Relaxed point defects in Zn2SeTe (R3m)

Each is one defect in a periodic cell, named by the atoms that it adds and removes. Nearby atoms may have rearranged, and its site needn't be the most stable one. Unless it was free, the lattice is the bulk crystal's, which may come from another functional.

Te in place of one Zn atom (Se12Te13Zn23, charge +2), loosely relaxed in r2SCAN:
48
Lattice="-8.343 2.4084 -6.8044 -2.0857 -8.4294 -6.8044 -10.4287 1.2042 6.8044" pbc="T T T"
Se -10.451 -6.033 -10.754
Zn -10.45 -3.554 -10.375
Te -4.34 -7.14 -7.918
Te -8.356 -0.197 -7.919
Te -14.59 -3.594 -7.814
Te -10.413 -3.571 -7.754
Te -6.247 -3.609 -7.811
Zn -16.619 -4.851 -6.82
Zn -12.521 -4.803 -6.848
Zn -8.336 -4.81 -6.848
Zn -10.522 -1.205 -6.728
Se -16.715 -4.81 -4.394
Se -12.526 -4.799 -4.398
Se -8.323 -4.805 -4.413
Se -4.178 -4.823 -4.356
Se -18.783 -1.231 -4.391
Se -14.602 -1.207 -4.379
Se -6.27 -1.206 -4.353
Se -10.438 -1.192 -4.32
Se -12.514 2.402 -4.325
Zn -10.426 -6.016 -3.879
Zn -14.603 -6.025 -3.828
Zn -16.671 -2.398 -3.658
Zn -14.601 1.184 -3.653
Zn -6.272 -6.023 -3.649
Zn -12.534 -2.401 -3.648
Zn -8.358 -2.42 -3.644
Zn -4.2 -2.425 -3.631
Zn -6.215 1.159 -3.567
Zn -10.509 1.166 -3.513
Te -10.223 -5.902 -1.2
Te -12.507 -2.404 -1.003
Te -8.326 -2.403 -1.005
Te -4.177 -2.406 -0.993
Te -14.598 1.208 -1.005
Te -10.444 1.198 -0.912
Te -6.218 1.201 -0.948
Te -12.467 -7.202 -0.068
Zn -6.262 -3.612 -0.016
Zn -14.571 -3.534 0.03
Zn -10.426 -3.537 -0.012
Zn -16.606 -0.02 0.032
Zn -12.536 -0.008 -0.005
Zn -8.335 -0.007 -0.041
Zn -4.219 -0.07 0.072
Se -12.545 -0.018 2.437
Se -8.332 -0.015 2.408
Zn -10.432 -1.203 2.977

Te in place of one Zn atom (Se12Te13Zn23, charge +1, atomic moments summing to 0.6 μB), loosely relaxed in r2SCAN:
48
Lattice="-8.343 2.4084 -6.8044 -2.0857 -8.4294 -6.8044 -10.4287 1.2042 6.8044" pbc="T T T"
Se -10.473 -6.04 -10.913
Zn -10.453 -3.651 -10.387
Te -4.469 -7.125 -7.908
Te -8.402 -0.317 -7.92
Te -14.526 -3.607 -7.796
Te -6.203 -3.579 -7.826
Te -10.409 -3.593 -7.749
Zn -8.286 -4.785 -6.878
Zn -16.568 -4.854 -6.808
Zn -12.482 -4.828 -6.799
Zn -6.206 -1.21 -6.758
Zn -10.55 -1.235 -6.693
Se -16.746 -4.804 -4.4
Se -8.288 -4.786 -4.446
Se -18.793 -1.259 -4.402
Se -14.603 -1.203 -4.374
Se -12.526 -4.82 -4.348
Se -4.168 -4.828 -4.34
Se -10.446 -1.193 -4.292
Se -6.269 -1.194 -4.339
Se -12.528 2.393 -4.29
Zn -14.654 -6.01 -3.767
Zn -10.383 -5.993 -3.813
Zn -16.679 -2.4 -3.673
Zn -6.266 -6.019 -3.643
Zn -12.537 -2.409 -3.631
Zn -8.349 -2.416 -3.641
Zn -4.202 -2.424 -3.621
Zn -14.625 1.189 -3.631
Zn -6.311 1.207 -3.589
Zn -10.441 1.209 -3.519
Te -10.03 -5.799 -1.205
Te -12.515 -2.421 -0.982
Te -4.182 -2.412 -0.976
Te -8.304 -2.343 -0.99
Te -14.609 1.205 -0.983
Te -10.465 1.188 -0.899
Te -6.234 1.213 -0.948
Zn -14.578 -3.563 0.044
Zn -6.272 -3.617 -0.016
Zn -10.399 -3.505 -0.006
Zn -12.552 -0.022 0.023
Zn -8.34 0.039 0.006
Zn -4.271 -0.089 0.114
Se -12.547 -0.015 2.464
Se -8.358 -0.006 2.453
Zn -10.451 -1.254 3.026
Te -10.344 1.24 6.227

Zn in place of one Se atom (Se11Te12Zn25, charge +2), relaxed in r2SCAN:
48
Lattice="-8.343 2.4084 -6.8044 -2.0857 -8.4294 -6.8044 -10.4287 1.2042 6.8044" pbc="T T T"
Zn -10.482 -6.107 -11.096
Zn -10.423 -3.039 -10.311
Te -4.19 -7.2 -7.761
Te -10.429 -3.653 -7.809
Te -14.612 -3.596 -7.802
Te -6.24 -3.604 -7.801
Te -8.329 -0.045 -7.765
Zn -10.46 -1.215 -6.859
Zn -16.673 -4.837 -6.845
Zn -12.562 -4.805 -6.839
Zn -8.304 -4.793 -6.839
Se -16.607 -4.803 -4.387
Se -12.492 -4.838 -4.389
Se -8.342 -4.82 -4.393
Se -4.213 -4.775 -4.402
Se -10.45 -1.279 -4.409
Se -6.24 -1.264 -4.399
Se -14.602 -1.205 -4.388
Se -18.717 -1.144 -4.388
Se -12.587 2.424 -4.414
Zn -12.567 -2.459 -3.652
Zn -14.534 -6.04 -3.629
Zn -10.414 -6.018 -3.634
Zn -6.283 -6.013 -3.616
Zn -16.657 -2.392 -3.613
Zn -8.345 -2.441 -3.614
Zn -4.14 -2.393 -3.64
Zn -14.663 1.183 -3.644
Zn -10.879 0.943 -3.545
Zn -5.775 0.929 -3.513
Te -10.414 -6.009 -0.957
Te -12.501 -2.391 -1.017
Te -8.339 -2.42 -0.999
Te -4.179 -2.411 -1.013
Te -14.579 1.209 -1.011
Te -10.409 1.216 -1.017
Te -6.294 1.224 -1.009
Zn -4.197 -0.019 -0.059
Zn -14.569 -3.572 -0.045
Zn -10.443 -3.586 -0.042
Zn -6.261 -3.609 -0.028
Zn -16.631 -0.001 -0.042
Zn -12.514 0.001 -0.031
Zn -8.356 -0.041 -0.039
Se -12.49 0.011 2.425
Se -8.344 0.026 2.411
Zn -10.405 -1.14 3.171
Zn -10.434 1.188 6.552

Zn in place of one Se atom (Se11Te12Zn25, charge -2), loosely relaxed in r2SCAN:
48
Lattice="-8.343 2.4084 -6.8044 -2.0857 -8.4294 -6.8044 -10.4287 1.2042 6.8044" pbc="T T T"
Zn -10.469 -3.745 -11.032
Zn -10.693 -6.173 -10.717
Te -10.409 -3.624 -7.968
Te -14.518 -3.605 -7.81
Te -6.283 -3.624 -7.831
Te -3.978 -7.324 -7.616
Te -8.327 0.206 -7.616
Zn -8.397 -4.854 -6.887
Zn -10.378 -1.241 -6.858
Zn -4.24 -4.872 -6.845
Zn -16.567 -4.808 -6.796
Zn -12.421 -4.815 -6.833
Zn -6.332 -1.235 -6.844
Zn -20.299 -4.479 -6.091
Se -12.519 -4.856 -4.351
Se -8.356 -4.83 -4.411
Se -4.252 -4.771 -4.394
Se -10.508 -1.304 -4.37
Se -6.271 -1.293 -4.393
Se -14.606 -1.211 -4.352
Se -18.724 -1.104 -4.352
Se -12.639 2.387 -4.366
Se -16.572 -4.832 -4.348
Zn -6.395 1.24 -4.232
Zn -10.42 -6.017 -3.65
Zn -6.273 -6.048 -3.668
Zn -16.702 -2.421 -3.662
Zn -8.377 -2.417 -3.663
Zn -12.537 -2.47 -3.61
Zn -4.257 -2.446 -3.584
Zn -14.661 1.209 -3.606
Zn -14.573 -6.063 -3.471
Zn -10.57 1.12 -3.507
Te -6.252 1.22 -1.165
Te -10.267 -5.929 -0.999
Te -8.294 -2.337 -1.002
Te -12.537 -2.423 -0.943
Te -4.163 -2.398 -0.947
Te -14.619 1.196 -0.945
Te -10.534 1.143 -0.816
Zn -6.253 -3.61 -0.01
Zn -10.365 -3.513 0.004
Zn -8.289 0.085 -0.024
Zn -4.175 0.066 -0.047
Zn -12.598 -0.047 0.138
Se -8.372 0.014 2.456
Se -12.568 -0.04 2.572
Zn -10.44 -1.17 3.334

Zn in place of one Se atom (Se11Te12Zn25, charge -4), loosely relaxed in r2SCAN:
48
Lattice="-8.343 2.4084 -6.8044 -2.0857 -8.4294 -6.8044 -10.4287 1.2042 6.8044" pbc="T T T"
Zn -10.522 -6.082 -12.386
Zn -10.359 -3.908 -11.095
Zn -10.455 -6.019 -9.867
Te -14.555 -3.609 -7.814
Te -6.265 -3.615 -7.841
Te -10.414 -3.539 -7.832
Te -4.043 -7.324 -7.743
Te -8.363 0.161 -7.74
Zn -8.396 -4.855 -6.881
Zn -4.224 -4.91 -6.855
Zn -16.71 -4.746 -6.898
Zn -6.361 -1.2 -6.858
Zn -12.429 -4.838 -6.829
Zn -10.36 -1.204 -6.769
Se -12.514 -4.856 -4.36
Se -16.595 -4.77 -4.441
Se -8.316 -4.806 -4.398
Se -4.183 -4.816 -4.396
Se -14.563 -1.183 -4.372
Se -6.263 -1.212 -4.398
Se -18.692 -1.144 -4.437
Se -10.466 -1.278 -4.311
Zn -6.478 1.416 -4.256
Se -12.594 2.405 -4.304
Zn -10.239 1.305 -4.15
Zn -6.236 -6.017 -3.676
Zn -16.672 -2.395 -3.694
Zn -8.323 -2.398 -3.675
Zn -10.379 -5.995 -3.568
Zn -12.507 -2.473 -3.615
Zn -4.265 -2.463 -3.648
Zn -14.653 1.243 -3.612
Zn -14.644 -6.017 -3.547
Te -10.534 -6.081 -0.978
Te -12.529 -2.424 -0.955
Te -8.312 -2.369 -1.009
Te -4.153 -2.396 -0.97
Te -14.612 1.195 -0.954
Te -10.487 1.173 -0.961
Te -6.183 1.17 -1.03
Zn -10.373 -3.669 -0.089
Zn -6.239 -3.603 -0.039
Zn -8.319 0.089 -0.027
Zn -4.138 0.059 0.044
Zn -12.518 -0.009 0.082
Se -8.376 0.019 2.441
Se -12.568 -0.036 2.514
Zn -10.442 -1.24 3.264

Zn in place of one Se atom (Se11Te12Zn25, charge -1, atomic moments summing to 0.5 μB), loosely relaxed in r2SCAN:
48
Lattice="-8.343 2.4084 -6.8044 -2.0857 -8.4294 -6.8044 -10.4287 1.2042 6.8044" pbc="T T T"
Zn -10.518 -6.034 -10.954
Zn -10.614 -3.66 -10.7
Te -10.41 -3.585 -7.867
Te -14.546 -3.606 -7.782
Te -6.271 -3.639 -7.826
Te -8.316 0.043 -7.71
Te -4.04 -7.275 -7.646
Zn -8.382 -4.857 -6.866
Zn -16.601 -4.816 -6.766
Zn -12.44 -4.782 -6.799
Zn -4.204 -4.819 -6.814
Zn -6.255 -1.258 -6.823
Zn -10.411 -1.227 -6.782
Zn -20.605 -4.79 -6.616
Se -8.373 -4.827 -4.392
Se -4.286 -4.722 -4.374
Se -6.24 -1.337 -4.383
Se -16.63 -4.854 -4.33
Se -12.509 -4.82 -4.332
Se -18.783 -1.166 -4.328
Se -14.607 -1.215 -4.347
Se -10.467 -1.234 -4.324
Se -12.606 2.417 -4.349
Zn -6.399 1.109 -4.037
Zn -16.717 -2.435 -3.66
Zn -10.428 -6.017 -3.622
Zn -6.297 -6.013 -3.631
Zn -12.529 -2.426 -3.593
Zn -8.363 -2.428 -3.634
Zn -4.177 -2.401 -3.582
Zn -14.643 1.194 -3.607
Zn -10.526 1.2 -3.566
Zn -14.575 -6.02 -3.53
Te -6.244 1.209 -1.136
Te -10.322 -5.97 -0.958
Te -8.315 -2.374 -0.975
Te -14.592 1.204 -0.951
Te -12.513 -2.406 -0.939
Te -4.15 -2.388 -0.942
Te -10.434 1.209 -0.906
Zn -10.393 -3.557 0.043
Zn -6.247 -3.606 -0.004
Zn -8.274 0.05 -0.017
Zn -4.187 0.049 -0.012
Zn -12.522 -0.004 0.055
Se -12.513 0.01 2.508
Se -8.35 0.013 2.454
Zn -10.425 -1.198 3.222

Zn in place of one Se atom (Se11Te12Zn25, charge -3, atomic moments summing to 0.6 μB), loosely relaxed in r2SCAN:
48
Lattice="-8.343 2.4084 -6.8044 -2.0857 -8.4294 -6.8044 -10.4287 1.2042 6.8044" pbc="T T T"
Zn -10.504 -6.068 -12.41
Zn -10.367 -3.811 -11.086
Zn -10.453 -6.013 -10.01
Te -10.423 -3.616 -7.891
Te -14.551 -3.616 -7.808
Te -6.283 -3.625 -7.828
Te -4.034 -7.319 -7.674
Te -8.356 0.154 -7.679
Zn -4.223 -4.875 -6.854
Zn -16.679 -4.761 -6.851
Zn -12.443 -4.856 -6.811
Zn -8.399 -4.854 -6.845
Zn -10.377 -1.248 -6.838
Zn -6.33 -1.221 -6.848
Se -16.565 -4.793 -4.39
Se -8.335 -4.817 -4.371
Se -4.194 -4.791 -4.398
Se -10.475 -1.302 -4.369
Se -14.579 -1.19 -4.373
Se -6.25 -1.233 -4.393
Se -18.687 -1.105 -4.397
Se -12.619 2.414 -4.367
Se -12.505 -4.859 -4.347
Zn -6.413 1.357 -4.249
Zn -10.307 1.27 -4.113
Zn -6.241 -6.021 -3.67
Zn -16.679 -2.403 -3.672
Zn -8.332 -2.399 -3.672
Zn -12.522 -2.463 -3.622
Zn -4.233 -2.442 -3.644
Zn -14.648 1.229 -3.617
Zn -14.587 -6.039 -3.518
Zn -10.395 -5.999 -3.524
Te -6.25 1.202 -1.085
Te -12.522 -2.42 -0.964
Te -8.32 -2.367 -1.007
Te -4.156 -2.398 -0.982
Te -14.609 1.2 -0.961
Te -10.474 1.181 -1.013
Te -10.509 -6.076 -0.907
Zn -10.374 -3.644 -0.055
Zn -6.247 -3.606 -0.04
Zn -12.516 -0.005 0.043
Zn -8.34 0.08 -0.016
Zn -4.176 0.065 -0.03
Se -12.54 -0.016 2.495
Se -8.368 0.035 2.451
Zn -10.429 -1.179 3.279

Zn in place of one Te atom (Se12Te11Zn25, charge -2), relaxed in r2SCAN:
48
Lattice="-8.343 2.4084 -6.8044 -2.0857 -8.4294 -6.8044 -10.4287 1.2042 6.8044" pbc="T T T"
Se -10.361 -5.98 -10.998
Zn -10.424 -3.542 -10.367
Te -6.299 -3.632 -7.872
Te -14.915 -3.703 -7.815
Te -10.51 -3.505 -7.75
Te -3.867 -7.285 -7.696
Te -8.246 0.293 -7.696
Zn -8.415 -4.853 -6.995
Zn -12.705 -4.726 -6.901
Zn -10.317 -1.057 -6.853
Zn -17.361 -5.028 -6.715
Zn -19.888 -4.246 -6.421
Se -8.28 -4.778 -4.566
Se -12.543 -4.787 -4.463
Se -14.616 -1.215 -4.452
Se -4.184 -4.813 -4.397
Se -10.422 -1.175 -4.388
Se -6.256 -1.212 -4.394
Se -12.494 2.403 -4.393
Se -16.646 -4.872 -4.302
Se -18.795 -1.147 -4.319
Zn -10.362 -5.965 -3.699
Zn -16.715 -2.423 -3.696
Zn -12.538 -2.417 -3.664
Zn -4.162 -2.405 -3.651
Zn -14.622 1.186 -3.664
Zn -6.298 -6.002 -3.642
Zn -8.341 -2.447 -3.646
Zn -10.434 1.21 -3.621
Zn -6.205 1.175 -3.551
Zn -14.543 -6.01 -3.521
Zn -10.166 -5.91 -1.408
Te -8.57 -2.631 -1.013
Te -4.195 -2.418 -1.001
Te -12.569 -2.349 -1.01
Te -14.569 1.122 -1.009
Te -10.376 1.239 -0.984
Te -6.214 1.083 -0.934
Zn -6.35 -3.668 -0.127
Zn -14.653 -3.644 -0.093
Zn -8.365 -0.209 -0.086
Zn -16.738 -0.025 -0.088
Zn -3.989 0.031 -0.056
Zn -12.466 0.023 0
Zn -10.932 -4.107 0.052
Se -8.329 -0.035 2.347
Se -12.486 0.008 2.458
Zn -10.376 -1.176 3.281

Zn in place of one Te atom (Se12Te11Zn25, charge -1, atomic moments summing to 0.5 μB), loosely relaxed in r2SCAN:
48
Lattice="-8.343 2.4084 -6.8044 -2.0857 -8.4294 -6.8044 -10.4287 1.2042 6.8044" pbc="T T T"
Se -10.374 -5.99 -11.029
Zn -10.456 -3.573 -10.355
Te -14.879 -3.66 -7.816
Te -6.283 -3.629 -7.838
Te -3.882 -7.273 -7.729
Te -10.512 -3.514 -7.747
Te -8.238 0.299 -7.718
Zn -8.416 -4.861 -7
Zn -12.691 -4.764 -6.893
Zn -6.314 -1.224 -6.872
Zn -10.324 -1.059 -6.84
Zn -17.135 -4.889 -6.698
Zn -20.072 -4.315 -6.532
Se -8.298 -4.792 -4.572
Se -12.544 -4.798 -4.464
Se -4.192 -4.821 -4.383
Se -14.601 -1.206 -4.41
Se -10.422 -1.186 -4.382
Se -6.276 -1.221 -4.385
Se -12.503 2.406 -4.383
Se -16.679 -4.849 -4.282
Se -18.797 -1.174 -4.274
Zn -10.375 -6.006 -3.727
Zn -6.315 -5.999 -3.677
Zn -8.355 -2.47 -3.674
Zn -12.525 -2.432 -3.661
Zn -4.186 -2.413 -3.656
Zn -14.629 1.203 -3.655
Zn -14.541 -6.02 -3.576
Zn -16.683 -2.404 -3.648
Zn -10.437 1.206 -3.633
Zn -6.238 1.158 -3.549
Zn -10.186 -5.9 -1.431
Te -8.529 -2.652 -1.008
Te -12.529 -2.414 -0.995
Te -4.182 -2.41 -1.003
Te -14.611 1.186 -0.992
Te -10.408 1.219 -1
Te -6.225 1.077 -0.94
Zn -14.638 -3.646 -0.064
Zn -6.306 -3.644 -0.072
Zn -8.394 -0.195 -0.097
Zn -12.507 0.001 -0.023
Zn -4.002 0.023 -0.037
Zn -10.734 -4.003 0.12
Se -8.343 -0.049 2.332
Se -12.515 0 2.441
Zn -10.401 -1.153 3.241

One Zn vacancy (Se24Te24Zn47, charge -2), relaxed in r2SCAN:
95
Lattice="12.5144 7.2252 0 12.5144 -7.2252 0 -4.1715 4.8168 -13.6088" pbc="T T T"
Se 8.34 -2.407 -11.181
Se 2.077 1.209 -11.194
Se 6.255 1.203 -11.19
Se 10.426 1.204 -11.187
Se 14.604 1.207 -11.194
Se -0.004 4.812 -11.187
Se 4.168 4.817 -11.189
Se 8.335 4.809 -11.2
Se 12.514 4.818 -11.183
Se 16.687 4.821 -11.188
Se 6.258 8.434 -11.188
Se 10.426 8.436 -11.184
Zn 8.343 7.219 -10.45
Zn 4.163 0.013 -10.448
Zn 8.335 0.006 -10.412
Zn 12.518 0 -10.449
Zn -2.091 3.62 -10.403
Zn 2.088 3.612 -10.439
Zn 6.245 3.605 -10.446
Zn 10.422 3.614 -10.448
Zn 14.607 3.617 -10.443
Zn 18.77 3.615 -10.409
Zn 4.175 7.222 -10.447
Zn 12.515 7.234 -10.444
Te 10.403 -3.608 -7.765
Te 4.171 -0.005 -7.81
Te 8.343 -0.029 -7.771
Te 12.513 -0.004 -7.814
Te 16.698 0.007 -7.799
Te 2.068 3.616 -7.79
Te 6.257 3.591 -7.798
Te 10.424 3.592 -7.801
Te 14.607 3.619 -7.796
Te 18.788 3.623 -7.769
Te 8.339 7.218 -7.814
Te 12.498 7.228 -7.796
Zn 14.605 -1.193 -6.827
Zn -0.026 2.413 -6.795
Zn 4.157 2.399 -6.826
Zn 8.342 2.376 -6.799
Zn 12.522 2.4 -6.826
Zn 16.702 2.42 -6.8
Zn 6.262 6.003 -6.83
Zn 10.418 6.005 -6.825
Zn 14.598 6.034 -6.821
Zn 6.233 -1.191 -6.733
Zn 10.451 -1.197 -6.734
Zn 20.85 2.372 -6.733
Se 12.483 -4.798 -4.357
Se 14.633 -1.182 -4.381
Se 18.773 -1.245 -4.382
Se 4.142 2.422 -4.378
Se 8.339 2.359 -4.36
Se 12.544 2.423 -4.38
Se 16.721 2.424 -4.361
Se 10.419 5.984 -4.379
Se 14.569 6.041 -4.377
Se 6.241 -1.206 -4.347
Se 10.449 -1.198 -4.349
Se 20.854 2.387 -4.347
Zn 12.488 -2.323 -3.676
Zn 6.198 1.118 -3.672
Zn 10.481 1.127 -3.674
Zn 2.049 1.231 -3.65
Zn 14.644 1.23 -3.653
Zn 18.865 1.183 -3.672
Zn 22.854 1.195 -3.669
Zn 8.337 4.757 -3.653
Zn 16.718 4.896 -3.671
Zn 16.685 -2.408 -3.645
Zn 12.509 4.819 -3.649
Te 8.337 -2.415 -1.203
Te 12.489 -2.43 -1.005
Te 16.68 -2.411 -0.99
Te 2.088 1.195 -0.997
Te 6.274 1.186 -0.999
Te 10.402 1.185 -0.999
Te 14.597 1.205 -0.997
Te 18.769 1.223 -0.999
Te 22.944 1.227 -0.999
Te 8.343 4.817 -1
Te 12.51 4.814 -0.995
Te 16.703 4.797 -1.002
Zn 6.366 -3.555 -0.053
Zn 10.31 -3.549 -0.05
Zn 8.339 -0.138 -0.051
Zn 12.498 -0.018 -0.055
Zn 14.577 -3.614 -0.041
Zn 4.185 -0.021 -0.044
Zn 16.698 0.011 -0.036
Zn 20.859 0.019 -0.044
Zn 6.259 3.589 -0.046
Zn 10.425 3.587 -0.041
Zn 14.615 3.624 -0.035
Zn 12.498 7.23 -0.035
